Relaxed crystal structures

NaPd3GeP (Imm2), relaxed in r2SCAN:
{"group": "Imm2", "cell": {"a": 7.078, "b": 10.012, "c": 5.735}, "sites": [["Na", "2a", 0, 0, 0], ["Na", "2b", 0, 0.5, 0.4499], ["Pd", "4c", 0.1998, 0, 0.4964], ["Pd", "8e", 0.2043, 0.2522, 0.2428], ["Ge", "4d", 0, 0.3579, 0.9342], ["P", "4d", 0, 0.1913, 0.5556]]}

K2PdP2 (Cmcm), relaxed in r2SCAN:
{"group": "Cmcm", "cell": {"a": 9.961, "b": 8.211, "c": 6.01}, "sites": [["K", "8g", 0.198, 0.5744, 0.25], ["Pd", "4c", 0, 0.9501, 0.25], ["P", "8f", 0, 0.2264, 0.0701]]}

K2PdP2 (Cmcm), relaxed in r2SCAN:
{"group": "Cmcm", "cell": {"a": 6.346, "b": 14.131, "c": 5.884}, "sites": [["K", "4c", 0, 0.7894, 0.25], ["K", "4c", 0, 0.4225, 0.25], ["Pd", "4a", 0, 0, 0], ["P", "8g", 0.1707, 0.1112, 0.25]]}

Cs3Pd2P4 (Amm2), relaxed in r2SCAN:
{"group": "Amm2", "cell": {"a": 5.802, "b": 7.22, "c": 15.517}, "sites": [["Cs", "2a", 0, 0, 0.785], ["Cs", "2b", 0.5, 0, 0.2292], ["Cs", "2a", 0, 0, 0.4619], ["Pd", "4c", 0.2571, 0, 0.0152], ["P", "4d", 0, 0.1475, 0.1146], ["P", "4e", 0.5, 0.1485, 0.9097]]}

Cs5PdP2 (Cmcm), relaxed in r2SCAN:
{"group": "Cmcm", "cell": {"a": 22.777, "b": 13.782, "c": 6.188}, "sites": [["Cs", "4c", 0, 0.7572, 0.25], ["Cs", "8g", 0.1462, 0.9065, 0.25], ["Cs", "8g", 0.1376, 0.3537, 0.25], ["Pd", "4a", 0, 0, 0], ["P", "8g", 0.0478, 0.1096, 0.25]]}

Cs7PdP2 (Cmcm), relaxed in r2SCAN:
{"group": "Cmcm", "cell": {"a": 16.31, "b": 30.964, "c": 5.994}, "sites": [["Cs", "4c", 0, 0.8875, 0.25], ["Cs", "8g", 0.2016, 0.9559, 0.25], ["Cs", "8g", 0.2211, 0.1718, 0.25], ["Cs", "4c", 0, 0.5684, 0.25], ["Cs", "4c", 0, 0.2914, 0.25], ["Pd", "4a", 0, 0, 0], ["P", "8g", 0.0665, 0.0502, 0.25]]}

Cs4K3PdP2 (Cmcm), relaxed in r2SCAN:
{"group": "Cmcm", "cell": {"a": 15.302, "b": 30.055, "c": 5.822}, "sites": [["K", "4c", 0, 0.8958, 0.25], ["K", "8g", 0.2003, 0.9609, 0.25], ["Cs", "8g", 0.2098, 0.1618, 0.25], ["Cs", "4c", 0, 0.5661, 0.25], ["Cs", "4c", 0, 0.2882, 0.25], ["Pd", "4a", 0, 0, 0], ["P", "8g", 0.0712, 0.0532, 0.25]]}

Cs7PdP2 (Cmcm), relaxed in r2SCAN:
{"group": "Cmcm", "cell": {"a": 31.104, "b": 14.963, "c": 6.236}, "sites": [["Cs", "4c", 0, 0.7844, 0.25], ["Cs", "8g", 0.1084, 0.9117, 0.25], ["Cs", "8g", 0.0913, 0.3509, 0.25], ["Cs", "8g", 0.2665, 0.128, 0.25], ["Pd", "4a", 0, 0, 0], ["P", "8g", 0.035, 0.1004, 0.25]]}

Cs7PdAsP (Amm2), relaxed in r2SCAN:
{"group": "Amm2", "cell": {"a": 6.081, "b": 16.301, "c": 30.779}, "sites": [["Cs", "2a", 0, 0, 0.886], ["Cs", "2b", 0.5, 0, 0.1113], ["Cs", "4d", 0, 0.2059, 0.9565], ["Cs", "4e", 0.5, 0.2033, 0.0456], ["Cs", "4d", 0, 0.2231, 0.1777], ["Cs", "4e", 0.5, 0.2153, 0.8336], ["Cs", "2a", 0, 0, 0.5706], ["Cs", "2b", 0.5, 0, 0.4339], ["Cs", "2a", 0, 0, 0.295], ["Cs", "2b", 0.5, 0, 0.7091], ["Pd", "4c", 0.2495, 0, -0.0011], ["P", "4d", 0, 0.066, 0.0482], ["As", "4e", 0.5, 0.0747, 0.9461]]}

Cs3Rb4PdP2 (Cmcm), relaxed in r2SCAN:
{"group": "Cmcm", "cell": {"a": 15.564, "b": 28.607, "c": 5.93}, "sites": [["Cs", "4c", 0, 0.8754, 0.25], ["Cs", "8g", 0.2096, 0.9518, 0.25], ["Rb", "8g", 0.2346, 0.1786, 0.25], ["Rb", "4c", 0, 0.5678, 0.25], ["Rb", "4c", 0, 0.2971, 0.25], ["Pd", "4a", 0, 0, 0], ["P", "8g", 0.0695, 0.0548, 0.25]]}

Cs7PdP (Cmcm), relaxed in r2SCAN:
{"group": "Cmcm", "cell": {"a": 23.576, "b": 23.409, "c": 5.613}, "sites": [["Cs", "8g", 0.101, 0.9254, 0.25], ["Cs", "8g", 0.0909, 0.2106, 0.25], ["Cs", "8g", 0.304, 0.1103, 0.25], ["Cs", "4c", 0, 0.41, 0.25], ["Pd", "4a", 0, 0, 0], ["P", "4c", 0, 0.0835, 0.25]]}

Cs7NaPdP (Cmcm), relaxed in r2SCAN:
{"group": "Cmcm", "cell": {"a": 17.269, "b": 35.342, "c": 5.659}, "sites": [["Na", "4c", 0, 0.9314, 0.25], ["Cs", "8g", 0.194, 0.0487, 0.25], ["Cs", "4c", 0, 0.153, 0.25], ["Cs", "8g", 0.254, 0.8177, 0.25], ["Cs", "4c", 0, 0.4292, 0.25], ["Cs", "4c", 0, 0.7148, 0.25], ["Pd", "4a", 0, 0, 0], ["P", "4c", 0, 0.0536, 0.25]]}

Cs7KPdP (Pm), relaxed in r2SCAN:
{"group": "Pm", "cell": {"a": 17.232, "b": 5.693, "c": 19.562, "beta": 114.91}, "sites": [["Cs", "1a", 0, 0, 0], ["Cs", "1a", 0.7247, 0, 0.7328], ["Cs", "1a", 0.3287, 0, 0.8602], ["Cs", "1a", 0.3358, 0, 0.2105], ["Cs", "1a", 0.6762, 0, 0.1696], ["Cs", "1b", 0.149, 0.5, 0.5736], ["Cs", "1b", 0.6144, 0.5, 0.4684], ["Cs", "1b", 0.0374, 0.5, 0.2676], ["Cs", "1b", 0.9862, 0.5, 0.7365], ["Cs", "1b", 0.464, 0.5, 0.7345], ["Cs", "1b", 0.3002, 0.5, 0.0043], ["Cs", "1b", 0.7288, 0.5, 0.0126], ["Cs", "1a", 0.8663, 0, 0.4434], ["Cs", "1a", 0.3446, 0, 0.4709], ["K", "1a", 0.5657, 0, 0.9106], ["K", "1b", 0.5175, 0.5, 0.1823], ["Pd", "2c", 0.495, 0.2515, 0.0226], ["P", "1a", 0.4472, 0, 0.0929], ["P", "1b", 0.4937, 0.5, 0.9263]]}

Cs7KPdP (Pm), relaxed in r2SCAN:
{"group": "Pm", "cell": {"a": 17.08, "b": 5.722, "c": 19.286, "beta": 114.52}, "sites": [["Cs", "1a", 0, 0, 0], ["Cs", "1a", 0.7237, 0, 0.7282], ["Cs", "1a", 0.3257, 0, 0.8556], ["Cs", "1a", 0.3381, 0, 0.2092], ["Cs", "1a", 0.6813, 0, 0.1637], ["Cs", "1b", 0.1413, 0.5, 0.5705], ["Cs", "1b", 0.6026, 0.5, 0.465], ["Cs", "1b", 0.03, 0.5, 0.2648], ["Cs", "1b", 0.9835, 0.5, 0.7386], ["Cs", "1b", 0.458, 0.5, 0.7233], ["Cs", "1b", 0.302, 0.5, 0.003], ["Cs", "1b", 0.726, 0.5, 0.0028], ["Cs", "1a", 0.855, 0, 0.4431], ["Cs", "1a", 0.3294, 0, 0.4627], ["K", "1a", 0.5622, 0, 0.9002], ["K", "1b", 0.5236, 0.5, 0.1808], ["Pd", "2c", 0.4965, 0.2514, 0.0178], ["P", "1a", 0.4503, 0, 0.0902], ["P", "1b", 0.4912, 0.5, 0.9191]]}
